Relaxed structures: Fm-3m Au(111) on C2/c BiO2(111)

14 cells of Au(111) on 2 of BiO2(111), with [2-31] along [01-1]; the film is strained by +2.1% and −3.0% in the plane and +0.6% along its normal. The learned potential PET-MAD placed the film on the substrate, for up to three pairs of terminations. DFT then relaxed up to 6 Å on each side of the interface, with the rest of the substrate held and the rest of the film rigid, and the same atoms of each slab alone.

The interface (Au70Bi48O96), relaxed in r2SCAN+rVV10:
214
Lattice="-0.3622 7.5821 0 -13.393 0 0 0 0 44.8" pbc="T T F"
O -12.401 4.728 7.141
O -5.705 4.728 7.141
O -9.027 3.745 7.334
O -2.331 3.745 7.334
O -13.049 1.889 7.583
O -6.353 1.889 7.583
O -8.824 0.092 7.926
O -2.128 0.092 7.926
Bi -7.164 3.757 8.213
Bi -0.468 3.757 8.213
O -11.895 7.317 8.165
O -5.198 7.317 8.165
Bi -10.135 1.812 8.333
Bi -3.438 1.812 8.333
Bi -10.836 5.417 8.424
Bi -4.139 5.417 8.424
Bi -6.846 0.064 8.482
Bi -0.15 0.064 8.482
O -7.606 5.639 9.196
O -0.909 5.639 9.196
O -8.288 2.527 9.518
O -1.591 2.527 9.518
O -11.911 3.647 9.566
O -5.215 3.647 9.566
O -13.351 0.521 10.477
O -6.654 0.521 10.477
O -10.201 1.213 10.48
O -3.505 1.213 10.48
O -11.394 5.986 10.805
O -4.698 5.986 10.805
Bi -8.393 2.181 11.633
Bi -1.696 2.181 11.633
O -9.719 3.929 11.582
O -3.022 3.929 11.582
Bi -11.584 0.25 11.687
Bi -4.888 0.25 11.687
Bi -11.792 4.028 11.66
Bi -5.096 4.028 11.66
O -7.168 4.139 11.697
O -0.471 4.139 11.697
Bi -8.482 5.876 11.705
Bi -1.786 5.876 11.705
O -12.218 2.095 12.463
O -5.521 2.095 12.463
O -13.37 6.814 12.801
O -6.673 6.814 12.801
O -9.886 0.025 12.949
O -3.19 0.025 12.949
O -11.66 4.617 13.692
O -4.964 4.617 13.692
O -8.539 5.412 13.84
O -1.842 5.412 13.84
O -9.329 2.547 14.177
O -2.632 2.547 14.177
O -7.7 0.49 14.935
O -1.003 0.49 14.935
Bi -13.425 6.344 14.932
Bi -6.728 6.344 14.932
Bi -9.777 0.61 14.978
Bi -3.081 0.61 14.978
O -11.855 0.73 15.021
O -5.158 0.73 15.021
Bi -13.188 2.458 15.024
Bi -6.492 2.458 15.024
Bi -9.958 4.401 14.978
Bi -3.262 4.401 14.978
O -10.588 6.254 15.778
O -3.891 6.254 15.778
O -11.378 3.39 16.116
O -4.681 3.39 16.116
O -8.256 4.184 16.264
O -1.56 4.184 16.264
O -9.668 1.194 17.007
O -2.972 1.194 17.007
O -13.243 1.988 17.155
O -6.547 1.988 17.155
O -7.699 6.706 17.492
O -1.002 6.706 17.492
Bi -11.433 2.92 18.247
Bi -4.736 2.92 18.247
O -12.766 4.648 18.25
O -6.07 4.648 18.25
Bi -7.966 0.977 18.293
Bi -1.27 0.977 18.293
Bi -8.147 4.768 18.293
Bi -1.451 4.768 18.293
O -10.225 4.888 18.336
O -3.528 4.888 18.336
Bi -11.559 6.616 18.339
Bi -4.862 6.616 18.339
O -8.596 2.83 19.094
O -1.899 2.83 19.094
O -9.748 7.548 19.431
O -3.051 7.548 19.431
O -12.961 0.76 19.579
O -6.264 0.76 19.579
O -8.038 5.352 20.322
O -1.342 5.352 20.322
O -11.613 6.146 20.47
O -4.917 6.146 20.47
O -12.403 3.282 20.808
O -5.707 3.282 20.808
O -4.087 1.266 21.528
O -10.768 1.212 21.581
Bi -12.836 1.355 21.615
Bi -6.167 1.355 21.57
Bi -13.019 5.104 21.58
Bi -6.318 5.142 21.628
Bi -9.786 7.05 21.57
Bi -3.164 7.105 21.589
O -8.229 1.466 21.75
O -1.509 1.466 21.745
Bi -9.569 3.203 21.66
Bi -2.877 3.227 21.679
O -6.902 7.023 22.399
O -13.579 6.926 22.544
O -1.029 4.116 22.777
O -7.778 4.17 22.776
O -11.285 4.827 22.758
O -4.584 4.926 22.884
O -6.025 2.019 23.614
O -12.613 1.774 23.683
O -2.989 2.839 23.8
O -9.697 2.926 23.842
O -10.389 7.287 23.921
O -4.027 7.483 23.908
Bi -10.764 1.417 24.843
Bi -1.037 3.419 24.845
Bi -7.352 3.457 24.832
Bi -10.899 5.038 24.827
O -6.629 5.455 24.797
Bi -0.777 7 24.808
Bi -4.296 1.611 24.888
Bi -7.897 7.244 24.933
O -12.999 5.237 25.008
Bi -4.423 5.558 24.957
O -2.145 5.217 25.252
O -5.161 3.348 25.764
O -11.981 0.104 25.943
O -11.468 3.058 25.947
O -5.748 0.483 26.016
O -8.982 1.237 26.033
O -2.657 1.508 26.132
O -8.661 5.862 26.456
Au -5.195 3.861 28.049
Au -2.38 4.487 28.037
Au -10.278 5.782 28.034
Au -11.926 0.282 28.136
Au -9.011 0.824 28.145
Au -6.084 1.151 28.126
Au -0.414 2.39 28.145
Au -10.973 3.068 28.1
Au -8.032 3.38 28.145
Au -13.04 5.096 28.089
Au -4.363 6.545 28.089
Au -1.605 7.179 28.104
Au -3.18 1.723 28.188
Au -7.195 6.009 28.151
Au -4.79 2.225 30.445
Au -9.664 3.949 30.441
Au -11.66 6.109 30.447
Au -8.852 6.648 30.438
Au -2.794 0.08 30.514
Au -13.339 0.682 30.507
Au -10.501 1.253 30.457
Au -7.622 1.723 30.483
Au -1.971 2.833 30.509
Au -12.502 3.403 30.498
Au -6.797 4.414 30.494
Au -3.977 4.934 30.456
Au -1.136 5.542 30.504
Au -5.99 7.099 30.466
Au -7.199 0.093 32.845
Au -4.355 0.634 32.845
Au -1.511 1.176 32.845
Au -12.06 1.717 32.845
Au -9.216 2.259 32.845
Au -6.372 2.8 32.845
Au -3.528 3.342 32.845
Au -0.684 3.884 32.845
Au -11.233 4.425 32.845
Au -8.389 4.967 32.845
Au -5.545 5.508 32.845
Au -2.701 6.05 32.845
Au -13.25 6.592 32.845
Au -10.406 7.133 32.845
Au -11.656 0.097 35.23
Au -8.812 0.639 35.23
Au -5.968 1.18 35.23
Au -3.124 1.722 35.23
Au -0.28 2.263 35.23
Au -10.829 2.805 35.23
Au -7.984 3.347 35.23
Au -5.14 3.888 35.23
Au -2.296 4.43 35.23
Au -12.845 4.971 35.23
Au -10.001 5.513 35.23
Au -7.157 6.054 35.23
Au -4.313 6.596 35.23
Au -1.469 7.138 35.23
Au -2.717 0.1 37.677
Au -13.266 0.641 37.677
Au -10.422 1.183 37.677
Au -7.578 1.724 37.677
Au -4.734 2.266 37.677
Au -1.89 2.808 37.677
Au -12.439 3.349 37.677
Au -9.595 3.891 37.677
Au -6.751 4.432 37.677
Au -3.907 4.974 37.677
Au -1.063 5.515 37.677
Au -11.612 6.057 37.677
Au -8.768 6.598 37.677
Au -5.924 7.14 37.677

The strained slab of Fm-3m Au(111) alone (Au70), relaxed in r2SCAN+rVV10:
70
Lattice="-0.3622 7.5821 0 -13.393 0 0 0 0 23.04" pbc="T T F"
Au -11.739 0.132 6.762
Au -8.895 0.673 6.761
Au -6.051 1.214 6.761
Au -3.207 1.756 6.761
Au -0.364 2.298 6.762
Au -10.913 2.84 6.762
Au -8.069 3.381 6.761
Au -5.224 3.922 6.761
Au -2.381 4.464 6.761
Au -12.93 5.006 6.761
Au -10.085 5.547 6.761
Au -7.241 6.089 6.761
Au -4.397 6.63 6.761
Au -1.553 7.172 6.761
Au -2.772 0.126 9.162
Au -13.32 0.667 9.162
Au -10.476 1.208 9.162
Au -7.632 1.75 9.162
Au -4.788 2.292 9.162
Au -1.945 2.834 9.162
Au -12.493 3.375 9.162
Au -9.649 3.916 9.162
Au -6.805 4.458 9.162
Au -3.961 5 9.162
Au -1.117 5.541 9.162
Au -11.665 6.082 9.162
Au -8.822 6.624 9.162
Au -5.978 7.166 9.162
Au -7.205 0.129 11.524
Au -4.361 0.67 11.524
Au -1.516 1.212 11.524
Au -12.065 1.753 11.524
Au -9.221 2.295 11.524
Au -6.377 2.836 11.524
Au -3.533 3.378 11.524
Au -0.689 3.92 11.524
Au -11.238 4.461 11.524
Au -8.394 5.003 11.524
Au -5.55 5.544 11.524
Au -2.706 6.086 11.524
Au -13.255 6.628 11.524
Au -10.411 7.169 11.524
Au -11.661 0.133 13.91
Au -8.817 0.675 13.91
Au -5.973 1.216 13.91
Au -3.129 1.758 13.91
Au -0.285 2.299 13.91
Au -10.834 2.841 13.91
Au -7.99 3.382 13.91
Au -5.146 3.924 13.91
Au -2.302 4.466 13.91
Au -12.851 5.007 13.91
Au -10.006 5.549 13.91
Au -7.162 6.09 13.91
Au -4.318 6.632 13.91
Au -1.474 7.173 13.91
Au -2.723 0.135 16.356
Au -13.271 0.677 16.356
Au -10.428 1.219 16.356
Au -7.583 1.76 16.356
Au -4.739 2.302 16.356
Au -1.895 2.843 16.356
Au -12.444 3.385 16.356
Au -9.6 3.926 16.356
Au -6.756 4.468 16.356
Au -3.912 5.01 16.356
Au -1.068 5.551 16.356
Au -11.617 6.093 16.356
Au -8.773 6.634 16.356
Au -5.929 7.176 16.356
